Relaxed structures from a DFT study of these cases:
- a 2-atom Ti cluster on bare AlN(10-10)
- a single Ti adatom on bare AlN(10-10)
- a 3-atom Ti cluster on bare AlN(10-10)
- a 4-atom Ti cluster on bare AlN(10-10)

They can include metastable forms and reference structures, such as a clean host or a free molecule. Learned potentials proposed many of the starting structures, and made any amorphous part.

A slab (Al48N48Ti4, net moment 2 μB), relaxed in r2SCAN+rVV10 with the first 48 atoms held:
100
Lattice="10.556 0 0 -4.6852 8.7729 0 0 0 27.4" pbc="T T F"
N 8.3 0.931 2
N 0.482 2.393 2
N 3.22 3.856 2
N 5.958 5.318 2
N -1.861 6.78 2
N 0.877 8.242 2
Al 1.306 0.851 2.201
Al 4.044 2.313 2.201
Al 6.782 3.775 2.201
Al -1.037 5.237 2.201
Al 1.701 6.699 2.201
Al 4.439 8.161 2.201
Al 6.656 0.716 2.763
N 3.024 0.928 2.84
Al -1.162 2.178 2.763
N 5.762 2.39 2.84
Al 1.576 3.64 2.763
N -2.057 3.853 2.84
Al 4.313 5.102 2.763
N 0.681 5.315 2.84
Al -3.505 6.564 2.763
N 3.419 6.777 2.84
Al -0.767 8.026 2.763
N -4.399 8.239 2.84
N 6.92 0.221 4.64
N -0.898 1.683 4.64
N 1.84 3.146 4.64
N 4.577 4.608 4.64
N -3.241 6.07 4.64
N -0.503 7.532 4.64
Al -0.01 0.019 4.68
Al 2.728 1.482 4.68
Al 5.466 2.944 4.68
Al -2.352 4.406 4.68
Al 0.386 5.868 4.68
Al 3.124 7.33 4.68
Al 5.277 0.003 5.512
N 1.644 0.218 5.535
Al 8.015 1.465 5.512
N 4.381 1.681 5.535
Al 0.197 2.927 5.512
N 7.119 3.143 5.535
Al 2.935 4.389 5.512
N -0.699 4.605 5.535
Al 5.672 5.852 5.512
N 2.039 6.067 5.535
Al -2.146 7.314 5.512
N 4.776 7.529 5.535
N 8.304 0.955 7.308
Al 4.083 2.202 7.319
Al 6.852 3.681 7.319
N 3.204 3.875 7.311
N 5.95 5.342 7.311
Al 1.744 6.581 7.324
Al 4.513 8.06 7.325
N 0.855 8.252 7.308
Al 1.378 0.743 7.363
N 0.472 2.422 7.353
Al -0.988 5.118 7.362
N -1.879 6.804 7.353
N 5.759 2.394 8.128
Al 6.647 0.733 8.154
Al 9.36 2.208 8.22
Al 1.59 3.671 8.241
Al 4.293 5.141 8.174
N 0.668 5.336 8.234
Al 7.017 6.569 8.241
N 3.405 6.803 8.163
Al -0.773 8.071 8.22
N -4.41 8.262 8.233
N 3.028 0.974 8.269
N 8.459 3.874 8.269
N 6.926 0.21 9.918
Al 5.479 2.92 9.856
N 4.594 4.577 9.916
Al 3.126 7.324 9.934
Al 0.042 0.03 10.054
N 9.644 1.677 10.055
N 1.896 3.144 10.086
Al 0.348 5.832 10.054
N 7.285 6.022 10.086
N -0.49 7.54 10.055
Al 2.78 1.461 10.158
Al 8.192 4.351 10.157
Al 0.163 3.033 10.693
Al -2.215 7.4 10.693
N 2.053 6.061 10.803
N 4.773 7.514 10.803
Al 5.358 0.004 10.94
N 1.662 0.197 10.895
Al 7.971 1.397 10.941
N -0.692 4.578 10.895
N 4.497 1.706 10.969
N 7.036 3.058 10.967
Al 3.044 4.393 11.008
Al 5.608 5.763 11.008
Ti 5.509 2.867 12.366
Ti 2.118 6.483 12.648
Ti 4.383 7.698 12.647
Ti 4.318 5.092 13.498

A slab (Al48N48Ti4, net moment 4 μB), relaxed in r2SCAN+rVV10 with the first 48 atoms held:
100
Lattice="10.556 0 0 -4.6852 8.7729 0 0 0 27.4" pbc="T T F"
N 8.3 0.931 2
N 0.482 2.393 2
N 3.22 3.856 2
N 5.958 5.318 2
N -1.861 6.78 2
N 0.877 8.242 2
Al 1.306 0.851 2.201
Al 4.044 2.313 2.201
Al 6.782 3.775 2.201
Al -1.037 5.237 2.201
Al 1.701 6.699 2.201
Al 4.439 8.161 2.201
Al 6.656 0.716 2.763
N 3.024 0.928 2.84
Al -1.162 2.178 2.763
N 5.762 2.39 2.84
Al 1.576 3.64 2.763
N -2.057 3.853 2.84
Al 4.313 5.102 2.763
N 0.681 5.315 2.84
Al -3.505 6.564 2.763
N 3.419 6.777 2.84
Al -0.767 8.026 2.763
N -4.399 8.239 2.84
N 6.92 0.221 4.64
N -0.898 1.683 4.64
N 1.84 3.146 4.64
N 4.577 4.608 4.64
N -3.241 6.07 4.64
N -0.503 7.532 4.64
Al -0.01 0.019 4.68
Al 2.728 1.482 4.68
Al 5.466 2.944 4.68
Al -2.352 4.406 4.68
Al 0.386 5.868 4.68
Al 3.124 7.33 4.68
Al 5.277 0.003 5.512
N 1.644 0.218 5.535
Al 8.015 1.465 5.512
N 4.381 1.681 5.535
Al 0.197 2.927 5.512
N 7.119 3.143 5.535
Al 2.935 4.389 5.512
N -0.699 4.605 5.535
Al 5.672 5.852 5.512
N 2.039 6.067 5.535
Al -2.146 7.314 5.512
N 4.776 7.529 5.535
Al 1.348 0.739 7.322
N 8.299 0.954 7.332
Al 4.1 2.208 7.289
N 0.462 2.423 7.342
Al 6.851 3.678 7.323
N 3.209 3.876 7.319
N 5.945 5.351 7.342
Al 1.761 6.586 7.347
N -1.878 6.794 7.333
N 0.871 8.253 7.301
Al -0.985 5.118 7.364
Al 4.51 8.051 7.364
N 3.029 0.927 8.133
N 5.759 2.385 8.133
Al 6.646 0.697 8.198
Al 9.365 2.207 8.227
Al 1.554 3.715 8.201
Al 4.264 5.161 8.201
N 0.655 5.354 8.221
Al -3.513 6.604 8.23
N 3.401 6.82 8.221
Al -0.746 8.025 8.2
N 8.456 3.874 8.269
N -4.393 8.286 8.269
Al 2.726 1.501 9.839
Al 5.451 2.952 9.84
N 6.895 0.179 10.004
N 1.848 3.131 9.993
N 4.586 4.59 9.992
N -0.451 7.531 10.006
Al 0.019 0.005 10.144
N 9.636 1.672 10.102
Al 8.199 4.376 10.146
Al 0.434 5.834 10.119
N -3.219 6.083 10.107
Al 3.126 7.271 10.118
Al 0.156 3.054 10.719
Al 5.59 5.953 10.726
Al 7.906 1.482 10.788
N 4.356 1.722 10.781
Al -2.095 7.414 10.8
N 1.751 0.288 10.93
N 7.002 3.088 10.93
N -0.707 4.59 10.882
N 2.08 5.991 10.875
N 4.794 7.526 10.881
Al 5.281 0.003 11.018
Al 2.936 4.389 11.02
Ti 3.037 1.226 12.373
Ti 5.499 2.554 12.378
Ti 4.989 0.566 13.873
Ti 3.644 3.077 13.998

A slab (Al48N48Ti4), relaxed in PBEsol with the first 48 atoms held:
100
Lattice="10.556 0 0 -4.6852 8.7729 0 0 0 27.4" pbc="T T F"
N 8.3 0.931 2
N 0.482 2.393 2
N 3.22 3.856 2
N 5.958 5.318 2
N -1.861 6.78 2
N 0.877 8.242 2
Al 1.306 0.851 2.201
Al 4.044 2.313 2.201
Al 6.782 3.775 2.201
Al -1.037 5.237 2.201
Al 1.701 6.699 2.201
Al 4.439 8.161 2.201
Al 6.656 0.716 2.763
N 3.024 0.928 2.84
Al -1.162 2.178 2.763
N 5.762 2.39 2.84
Al 1.576 3.64 2.763
N -2.057 3.853 2.84
Al 4.313 5.102 2.763
N 0.681 5.315 2.84
Al -3.505 6.564 2.763
N 3.419 6.777 2.84
Al -0.767 8.026 2.763
N -4.399 8.239 2.84
N 6.92 0.221 4.64
N -0.898 1.683 4.64
N 1.84 3.146 4.64
N 4.577 4.608 4.64
N -3.241 6.07 4.64
N -0.503 7.532 4.64
Al -0.01 0.019 4.68
Al 2.728 1.482 4.68
Al 5.466 2.944 4.68
Al -2.352 4.406 4.68
Al 0.386 5.868 4.68
Al 3.124 7.33 4.68
Al 5.277 0.003 5.512
N 1.644 0.218 5.535
Al 8.015 1.465 5.512
N 4.381 1.681 5.535
Al 0.197 2.927 5.512
N 7.119 3.143 5.535
Al 2.935 4.389 5.512
N -0.699 4.605 5.535
Al 5.672 5.852 5.512
N 2.039 6.067 5.535
Al -2.146 7.314 5.512
N 4.776 7.529 5.535
N 8.304 0.959 7.303
Al 4.085 2.2 7.325
Al 6.853 3.678 7.325
N 3.2 3.874 7.319
N 5.953 5.344 7.318
Al 1.747 6.585 7.335
Al 4.508 8.06 7.336
N 0.851 8.254 7.303
Al 1.379 0.738 7.37
N 0.468 2.419 7.36
Al -0.984 5.115 7.37
N -1.874 6.806 7.361
Al 6.643 0.74 8.154
Al 9.355 2.196 8.242
N 5.75 2.413 8.15
Al 1.583 3.666 8.246
Al 4.291 5.145 8.171
Al 7.026 6.572 8.246
N 3.408 6.797 8.182
Al -0.761 8.068 8.243
N 3.03 0.972 8.28
N 8.459 3.872 8.28
N 0.67 5.336 8.252
N -4.41 8.26 8.251
N 6.932 0.198 9.869
Al 5.46 2.959 9.888
N 4.576 4.611 9.945
Al 3.116 7.344 9.966
Al 0.049 0.032 10.077
N 9.636 1.666 10.079
N 1.901 3.132 10.104
Al 0.343 5.825 10.079
N 7.291 6.011 10.105
N -0.475 7.54 10.08
Al 2.802 1.44 10.16
Al 8.197 4.321 10.162
Al 0.156 3.017 10.717
Al -2.198 7.397 10.717
N 4.77 7.529 10.847
N 1.674 0.197 10.921
N -0.698 4.568 10.922
N 2.045 6.072 10.851
Al 7.974 1.31 11.013
N 4.505 1.728 10.976
N 7.011 3.065 10.977
Al 3.01 4.415 10.961
Al 5.606 5.807 10.961
Al 0.747 8.72 11.014
Ti 5.849 2.211 12.326
Ti 2.157 6.449 12.707
Ti 4.392 7.661 12.703
Ti 6.953 0.167 13.325

A slab (Al48N48Ti4), relaxed in rev-vdW-DF2 with the first 48 atoms held:
100
Lattice="10.556 0 0 -4.6852 8.7729 0 0 0 27.4" pbc="T T F"
N 8.3 0.931 2
N 0.482 2.393 2
N 3.22 3.856 2
N 5.958 5.318 2
N -1.861 6.78 2
N 0.877 8.242 2
Al 1.306 0.851 2.201
Al 4.044 2.313 2.201
Al 6.782 3.775 2.201
Al -1.037 5.237 2.201
Al 1.701 6.699 2.201
Al 4.439 8.161 2.201
Al 6.656 0.716 2.763
N 3.024 0.928 2.84
Al -1.162 2.178 2.763
N 5.762 2.39 2.84
Al 1.576 3.64 2.763
N -2.057 3.853 2.84
Al 4.313 5.102 2.763
N 0.681 5.315 2.84
Al -3.505 6.564 2.763
N 3.419 6.777 2.84
Al -0.767 8.026 2.763
N -4.399 8.239 2.84
N 6.92 0.221 4.64
N -0.898 1.683 4.64
N 1.84 3.146 4.64
N 4.577 4.608 4.64
N -3.241 6.07 4.64
N -0.503 7.532 4.64
Al -0.01 0.019 4.68
Al 2.728 1.482 4.68
Al 5.466 2.944 4.68
Al -2.352 4.406 4.68
Al 0.386 5.868 4.68
Al 3.124 7.33 4.68
Al 5.277 0.003 5.512
N 1.644 0.218 5.535
Al 8.015 1.465 5.512
N 4.381 1.681 5.535
Al 0.197 2.927 5.512
N 7.119 3.143 5.535
Al 2.935 4.389 5.512
N -0.699 4.605 5.535
Al 5.672 5.852 5.512
N 2.039 6.067 5.535
Al -2.146 7.314 5.512
N 4.776 7.529 5.535
N 8.303 0.959 7.31
Al 4.086 2.199 7.332
Al 6.853 3.677 7.332
N 3.201 3.874 7.325
N 5.953 5.344 7.324
Al 1.748 6.585 7.341
Al 4.508 8.059 7.341
N 0.852 8.255 7.31
Al 1.378 0.737 7.376
N 0.468 2.418 7.365
Al -0.983 5.114 7.377
N -1.874 6.805 7.365
Al 6.644 0.738 8.171
N 5.75 2.412 8.165
Al 4.292 5.143 8.186
N 3.408 6.796 8.194
N 3.03 0.972 8.291
Al 9.357 2.196 8.253
Al 1.582 3.665 8.256
N 8.46 3.872 8.29
N 0.671 5.337 8.264
Al 7.027 6.573 8.256
Al -0.762 8.067 8.254
N -4.412 8.26 8.264
N 6.933 0.197 9.895
Al 5.46 2.958 9.907
N 4.576 4.611 9.967
Al 3.118 7.34 9.981
Al 0.045 0.027 10.097
N 9.638 1.664 10.095
N 1.899 3.133 10.119
Al 0.348 5.826 10.099
N 7.293 6.014 10.119
N -0.476 7.537 10.097
Al 2.799 1.441 10.178
Al 8.198 4.324 10.179
Al 0.158 3.011 10.754
Al -2.194 7.393 10.754
N 1.672 0.195 10.94
N -0.695 4.567 10.941
N 2.048 6.075 10.877
N 4.765 7.526 10.876
Al 7.975 1.319 11.035
N 4.504 1.727 10.991
N 7.013 3.066 10.991
Al 3.006 4.414 10.987
Al 5.612 5.808 10.987
Al 0.737 8.725 11.036
Ti 5.849 2.22 12.367
Ti 2.154 6.447 12.754
Ti 4.397 7.655 12.752
Ti 6.946 0.179 13.373

A slab (Al48N48Ti4, net moment 4 μB), relaxed in PBEsol with the first 48 atoms held:
100
Lattice="10.556 0 0 -4.6852 8.7729 0 0 0 27.4" pbc="T T F"
N 8.3 0.931 2
N 0.482 2.393 2
N 3.22 3.856 2
N 5.958 5.318 2
N -1.861 6.78 2
N 0.877 8.242 2
Al 1.306 0.851 2.201
Al 4.044 2.313 2.201
Al 6.782 3.775 2.201
Al -1.037 5.237 2.201
Al 1.701 6.699 2.201
Al 4.439 8.161 2.201
Al 6.656 0.716 2.763
N 3.024 0.928 2.84
Al -1.162 2.178 2.763
N 5.762 2.39 2.84
Al 1.576 3.64 2.763
N -2.057 3.853 2.84
Al 4.313 5.102 2.763
N 0.681 5.315 2.84
Al -3.505 6.564 2.763
N 3.419 6.777 2.84
Al -0.767 8.026 2.763
N -4.399 8.239 2.84
N 6.92 0.221 4.64
N -0.898 1.683 4.64
N 1.84 3.146 4.64
N 4.577 4.608 4.64
N -3.241 6.07 4.64
N -0.503 7.532 4.64
Al -0.01 0.019 4.68
Al 2.728 1.482 4.68
Al 5.466 2.944 4.68
Al -2.352 4.406 4.68
Al 0.386 5.868 4.68
Al 3.124 7.33 4.68
Al 5.277 0.003 5.512
N 1.644 0.218 5.535
Al 8.015 1.465 5.512
N 4.381 1.681 5.535
Al 0.197 2.927 5.512
N 7.119 3.143 5.535
Al 2.935 4.389 5.512
N -0.699 4.605 5.535
Al 5.672 5.852 5.512
N 2.039 6.067 5.535
Al -2.146 7.314 5.512
N 4.776 7.529 5.535
Al 1.347 0.738 7.328
N 8.299 0.955 7.337
Al 4.1 2.207 7.295
N 0.46 2.425 7.348
Al 6.852 3.679 7.328
N 3.208 3.878 7.324
N 5.944 5.353 7.348
N -1.88 6.795 7.337
N 0.871 8.254 7.304
Al -0.985 5.116 7.37
Al 1.761 6.587 7.352
Al 4.511 8.052 7.37
N 3.029 0.925 8.142
N 5.761 2.384 8.142
Al 6.648 0.693 8.211
Al 9.365 2.205 8.245
Al 1.553 3.716 8.212
Al 4.263 5.163 8.212
N 0.654 5.358 8.236
Al -3.511 6.604 8.245
N 3.398 6.824 8.236
Al -0.744 8.021 8.211
N 8.455 3.876 8.285
N -4.394 8.289 8.285
Al 2.723 1.499 9.849
Al 5.455 2.958 9.849
N 6.89 0.174 10.018
N 1.849 3.134 10.007
N 4.582 4.593 10.007
N -0.447 7.531 10.019
N 9.631 1.671 10.123
Al 0.437 5.831 10.138
N -3.216 6.085 10.123
Al 3.126 7.267 10.138
Al 0.02 0.005 10.163
Al 8.199 4.373 10.162
Al 0.155 3.054 10.739
Al 5.59 5.956 10.74
Al 7.898 1.474 10.824
N 4.353 1.734 10.805
Al -2.088 7.415 10.824
N -0.71 4.596 10.919
N 2.08 5.989 10.915
N 4.79 7.533 10.919
N 1.749 0.293 10.968
N 6.998 3.097 10.967
Al 2.941 4.379 11.053
Al 0.597 8.768 11.055
Ti 3.048 1.236 12.36
Ti 5.491 2.545 12.361
Ti 4.991 0.536 13.86
Ti 3.712 2.939 14.054

A slab (Al48N48Ti4, net moment 4 μB), relaxed in rev-vdW-DF2 with the first 48 atoms held:
100
Lattice="10.556 0 0 -4.6852 8.7729 0 0 0 27.4" pbc="T T F"
N 8.3 0.931 2
N 0.482 2.393 2
N 3.22 3.856 2
N 5.958 5.318 2
N -1.861 6.78 2
N 0.877 8.242 2
Al 1.306 0.851 2.201
Al 4.044 2.313 2.201
Al 6.782 3.775 2.201
Al -1.037 5.237 2.201
Al 1.701 6.699 2.201
Al 4.439 8.161 2.201
Al 6.656 0.716 2.763
N 3.024 0.928 2.84
Al -1.162 2.178 2.763
N 5.762 2.39 2.84
Al 1.576 3.64 2.763
N -2.057 3.853 2.84
Al 4.313 5.102 2.763
N 0.681 5.315 2.84
Al -3.505 6.564 2.763
N 3.419 6.777 2.84
Al -0.767 8.026 2.763
N -4.399 8.239 2.84
N 6.92 0.221 4.64
N -0.898 1.683 4.64
N 1.84 3.146 4.64
N 4.577 4.608 4.64
N -3.241 6.07 4.64
N -0.503 7.532 4.64
Al -0.01 0.019 4.68
Al 2.728 1.482 4.68
Al 5.466 2.944 4.68
Al -2.352 4.406 4.68
Al 0.386 5.868 4.68
Al 3.124 7.33 4.68
Al 5.277 0.003 5.512
N 1.644 0.218 5.535
Al 8.015 1.465 5.512
N 4.381 1.681 5.535
Al 0.197 2.927 5.512
N 7.119 3.143 5.535
Al 2.935 4.389 5.512
N -0.699 4.605 5.535
Al 5.672 5.852 5.512
N 2.039 6.067 5.535
Al -2.146 7.314 5.512
N 4.776 7.529 5.535
Al 1.349 0.737 7.336
N 8.299 0.955 7.342
Al 4.101 2.206 7.303
Al 6.852 3.676 7.336
N 3.208 3.878 7.33
N -1.879 6.794 7.342
N 0.87 8.255 7.311
N 0.462 2.423 7.352
Al -0.985 5.115 7.376
N 5.944 5.351 7.352
Al 1.762 6.585 7.358
Al 4.512 8.05 7.376
Al 6.648 0.694 8.223
N 3.03 0.928 8.16
N 5.759 2.385 8.16
Al 1.555 3.712 8.224
Al 4.265 5.16 8.225
N 0.655 5.356 8.247
N 3.399 6.822 8.247
Al -0.745 8.021 8.224
Al 9.367 2.204 8.253
N 8.456 3.874 8.295
Al -3.512 6.601 8.254
N -4.393 8.287 8.295
Al 2.728 1.496 9.877
Al 5.455 2.951 9.877
N 6.892 0.179 10.038
N 1.851 3.133 10.026
N 4.582 4.591 10.026
N -0.452 7.532 10.038
N 9.637 1.671 10.135
N -3.219 6.081 10.135
Al 0.021 0.004 10.18
Al 8.199 4.372 10.18
Al 0.434 5.832 10.153
Al 3.126 7.27 10.153
Al 7.91 1.473 10.85
N 4.357 1.725 10.836
Al 0.159 3.049 10.773
Al 5.592 5.949 10.775
N -0.708 4.593 10.934
N 2.077 5.995 10.929
Al -2.093 7.404 10.85
N 4.792 7.53 10.934
N 1.749 0.285 10.986
N 7.005 3.093 10.985
Al 2.938 4.385 11.076
Al 0.6 8.761 11.08
Ti 3.04 1.229 12.41
Ti 5.499 2.549 12.411
Ti 4.989 0.541 13.919
Ti 3.695 2.973 14.104
